Relaxed surfaces of Zn2Ti8Ir4PtAu3 (Amm2)

Miller indices refer to the conventional cell with roughly a = 4.2 Å, b = 4.2 Å, c = 32.6 Å. A slab's termination, or an adsorbate's site, needn't be the most stable one. Unless it was free, the lattice is the bulk crystal's, which may come from another functional.

A (001) slab with O added as an adsorbate (12 Au, 16 Ir, 1 O, 4 Pt, 32 Ti and 8 Zn atoms, net moment 1.3 μB), relaxed in r2SCAN with the first 64 atoms held:
73
Lattice="4.1373 4.1377 0 -4.1373 4.1377 0 0 0 45.4786" pbc="T T F"
Au 0 2.069 6.164
Au -2.069 4.138 6.163
Au 2.069 4.138 6.163
Au 0 6.207 6.164
Ti 0 0 8.06
Ti -2.069 2.069 8.061
Ti 2.069 2.069 8.061
Ti 0 4.138 8.06
Ir 0 2.069 9.83
Ir -2.069 4.138 9.828
Ir 2.069 4.138 9.828
Ir 0 6.207 9.83
Ti 0 0 11.479
Ti -2.069 2.069 11.481
Ti 2.069 2.069 11.481
Ti 0 4.138 11.479
Zn 0 2.069 13.276
Zn -2.069 4.138 13.284
Zn 2.069 4.138 13.284
Zn 0 6.207 13.276
Ti 0 0 15.079
Ti -2.069 2.069 15.079
Ti 2.069 2.069 15.079
Ti 0 4.138 15.079
Ir -2.069 4.138 16.721
Ir 2.069 4.138 16.721
Ir 0 2.069 16.763
Ir 0 6.207 16.763
Ti 0 0 18.518
Ti -2.069 2.069 18.518
Ti 2.069 2.069 18.518
Ti 0 4.138 18.518
Pt -2.069 4.138 20.224
Pt 2.069 4.138 20.224
Au 0 2.069 20.468
Au 0 6.207 20.468
Au 0 0 22.511
Au -2.069 2.069 22.513
Au 2.069 2.069 22.513
Au 0 4.138 22.511
Ti 0 2.069 24.463
Ti -2.069 4.138 24.454
Ti 2.069 4.138 24.454
Ti 0 6.207 24.463
Ir 0 0 26.239
Ir -2.069 2.069 26.241
Ir 2.069 2.069 26.241
Ir 0 4.138 26.239
Ti 0 2.069 27.892
Ti -2.069 4.138 27.89
Ti 2.069 4.138 27.89
Ti 0 6.207 27.892
Zn 0 0 29.695
Zn -2.069 2.069 29.687
Zn 2.069 2.069 29.687
Zn 0 4.138 29.695
Ti 0 2.069 31.49
Ti -2.069 4.138 31.489
Ti 2.069 4.138 31.489
Ti 0 6.207 31.49
Ir 0 0 33.132
Ir 0 4.138 33.132
Ir -2.069 2.069 33.174
Ir 2.069 2.069 33.174
Ti 0 2.069 34.847
Ti 0 6.207 34.847
Ti 2.069 4.138 34.88
Ti -2.069 4.138 35.166
Pt 0.149 4.138 36.449
Pt 3.988 4.138 36.449
Au 2.069 2.24 36.905
Au 2.069 6.035 36.905
O -2.069 4.138 37.103

A (001) slab with O added as an adsorbate (12 Au, 16 Ir, 1 O, 4 Pt, 32 Ti and 8 Zn atoms, net moment 1.5 μB), relaxed in r2SCAN with the first 64 atoms held:
73
Lattice="4.1373 4.1377 0 -4.1373 4.1377 0 0 0 45.4786" pbc="T T F"
Au 0 2.069 6.164
Au -2.069 4.138 6.163
Au 2.069 4.138 6.163
Au 0 6.207 6.164
Ti 0 0 8.06
Ti -2.069 2.069 8.061
Ti 2.069 2.069 8.061
Ti 0 4.138 8.06
Ir 0 2.069 9.83
Ir -2.069 4.138 9.828
Ir 2.069 4.138 9.828
Ir 0 6.207 9.83
Ti 0 0 11.479
Ti -2.069 2.069 11.481
Ti 2.069 2.069 11.481
Ti 0 4.138 11.479
Zn 0 2.069 13.276
Zn -2.069 4.138 13.284
Zn 2.069 4.138 13.284
Zn 0 6.207 13.276
Ti 0 0 15.079
Ti -2.069 2.069 15.079
Ti 2.069 2.069 15.079
Ti 0 4.138 15.079
Ir -2.069 4.138 16.721
Ir 2.069 4.138 16.721
Ir 0 2.069 16.763
Ir 0 6.207 16.763
Ti 0 0 18.518
Ti -2.069 2.069 18.518
Ti 2.069 2.069 18.518
Ti 0 4.138 18.518
Pt -2.069 4.138 20.224
Pt 2.069 4.138 20.224
Au 0 2.069 20.468
Au 0 6.207 20.468
Au 0 0 22.511
Au -2.069 2.069 22.513
Au 2.069 2.069 22.513
Au 0 4.138 22.511
Ti 0 2.069 24.463
Ti -2.069 4.138 24.454
Ti 2.069 4.138 24.454
Ti 0 6.207 24.463
Ir 0 0 26.239
Ir -2.069 2.069 26.241
Ir 2.069 2.069 26.241
Ir 0 4.138 26.239
Ti 0 2.069 27.892
Ti -2.069 4.138 27.89
Ti 2.069 4.138 27.89
Ti 0 6.207 27.892
Zn 0 0 29.695
Zn -2.069 2.069 29.687
Zn 2.069 2.069 29.687
Zn 0 4.138 29.695
Ti 0 2.069 31.49
Ti -2.069 4.138 31.489
Ti 2.069 4.138 31.489
Ti 0 6.207 31.49
Ir 0 0 33.132
Ir 0 4.138 33.132
Ir -2.069 2.069 33.174
Ir 2.069 2.069 33.174
Ti 0.018 2.138 34.831
Ti 2.002 4.138 34.849
Ti 0.018 6.137 34.831
Ti -1.977 4.138 35.255
Pt 4.033 4.138 36.179
Pt 0.278 4.138 36.564
Au -1.798 1.923 36.963
Au -1.798 6.352 36.963
O -2.291 4.138 37.149

A (001) slab with O added as an adsorbate (12 Au, 16 Ir, 1 O, 4 Pt, 32 Ti and 8 Zn atoms, net moment 0.3 μB), relaxed in r2SCAN with the first 64 atoms held:
73
Lattice="4.1373 4.1377 0 -4.1373 4.1377 0 0 0 45.4786" pbc="T T F"
Au 0 2.069 6.164
Au -2.069 4.138 6.163
Au 2.069 4.138 6.163
Au 0 6.207 6.164
Ti 0 0 8.06
Ti -2.069 2.069 8.061
Ti 2.069 2.069 8.061
Ti 0 4.138 8.06
Ir 0 2.069 9.83
Ir -2.069 4.138 9.828
Ir 2.069 4.138 9.828
Ir 0 6.207 9.83
Ti 0 0 11.479
Ti -2.069 2.069 11.481
Ti 2.069 2.069 11.481
Ti 0 4.138 11.479
Zn 0 2.069 13.276
Zn -2.069 4.138 13.284
Zn 2.069 4.138 13.284
Zn 0 6.207 13.276
Ti 0 0 15.079
Ti -2.069 2.069 15.079
Ti 2.069 2.069 15.079
Ti 0 4.138 15.079
Ir -2.069 4.138 16.721
Ir 2.069 4.138 16.721
Ir 0 2.069 16.763
Ir 0 6.207 16.763
Ti 0 0 18.518
Ti -2.069 2.069 18.518
Ti 2.069 2.069 18.518
Ti 0 4.138 18.518
Pt -2.069 4.138 20.224
Pt 2.069 4.138 20.224
Au 0 2.069 20.468
Au 0 6.207 20.468
Au 0 0 22.511
Au -2.069 2.069 22.513
Au 2.069 2.069 22.513
Au 0 4.138 22.511
Ti 0 2.069 24.463
Ti -2.069 4.138 24.454
Ti 2.069 4.138 24.454
Ti 0 6.207 24.463
Ir 0 0 26.239
Ir -2.069 2.069 26.241
Ir 2.069 2.069 26.241
Ir 0 4.138 26.239
Ti 0 2.069 27.892
Ti -2.069 4.138 27.89
Ti 2.069 4.138 27.89
Ti 0 6.207 27.892
Zn 0 0 29.695
Zn -2.069 2.069 29.687
Zn 2.069 2.069 29.687
Zn 0 4.138 29.695
Ti 0 2.069 31.49
Ti -2.069 4.138 31.489
Ti 2.069 4.138 31.489
Ti 0 6.207 31.49
Ir 0 0 33.132
Ir 0 4.138 33.132
Ir -2.069 2.069 33.174
Ir 2.069 2.069 33.174
Ti -0.011 2.063 34.925
Ti -2.08 4.146 34.931
Ti 2.075 4.15 34.925
Ti -0.008 6.219 34.931
Pt -0.006 4.145 36.555
Pt -0.126 0.128 36.724
Au 2.053 2.086 36.827
Au -1.955 1.956 36.914
O 0.953 7.32 37.906

A (001) slab (12 Au, 16 Ir, 4 Pt, 32 Ti and 8 Zn atoms, net moment 0.1 μB), relaxed in r2SCAN with the first 64 atoms held:
72
Lattice="4.1373 4.1377 0 -4.1373 4.1377 0 0 0 45.4786" pbc="T T F"
Au 0 2.069 6.164
Au -2.069 4.138 6.163
Au 2.069 4.138 6.163
Au 0 6.207 6.164
Ti 0 0 8.06
Ti -2.069 2.069 8.061
Ti 2.069 2.069 8.061
Ti 0 4.138 8.06
Ir 0 2.069 9.83
Ir -2.069 4.138 9.828
Ir 2.069 4.138 9.828
Ir 0 6.207 9.83
Ti 0 0 11.479
Ti -2.069 2.069 11.481
Ti 2.069 2.069 11.481
Ti 0 4.138 11.479
Zn 0 2.069 13.276
Zn -2.069 4.138 13.284
Zn 2.069 4.138 13.284
Zn 0 6.207 13.276
Ti 0 0 15.079
Ti -2.069 2.069 15.079
Ti 2.069 2.069 15.079
Ti 0 4.138 15.079
Ir -2.069 4.138 16.721
Ir 2.069 4.138 16.721
Ir 0 2.069 16.763
Ir 0 6.207 16.763
Ti 0 0 18.518
Ti -2.069 2.069 18.518
Ti 2.069 2.069 18.518
Ti 0 4.138 18.518
Pt -2.069 4.138 20.224
Pt 2.069 4.138 20.224
Au 0 2.069 20.468
Au 0 6.207 20.468
Au 0 0 22.511
Au -2.069 2.069 22.513
Au 2.069 2.069 22.513
Au 0 4.138 22.511
Ti 0 2.069 24.463
Ti -2.069 4.138 24.454
Ti 2.069 4.138 24.454
Ti 0 6.207 24.463
Ir 0 0 26.239
Ir -2.069 2.069 26.241
Ir 2.069 2.069 26.241
Ir 0 4.138 26.239
Ti 0 2.069 27.892
Ti -2.069 4.138 27.89
Ti 2.069 4.138 27.89
Ti 0 6.207 27.892
Zn 0 0 29.695
Zn -2.069 2.069 29.687
Zn 2.069 2.069 29.687
Zn 0 4.138 29.695
Ti 0 2.069 31.49
Ti -2.069 4.138 31.489
Ti 2.069 4.138 31.489
Ti 0 6.207 31.49
Ir 0 0 33.132
Ir 0 4.138 33.132
Ir -2.069 2.069 33.174
Ir 2.069 2.069 33.174
Ti 0.001 2.069 34.933
Ti -2.067 4.138 34.933
Ti 2.07 4.138 34.932
Ti 0.001 6.207 34.933
Pt -4.135 4.138 36.583
Pt 0.003 4.138 36.583
Au -2.066 2.069 36.845
Au -2.066 6.206 36.845
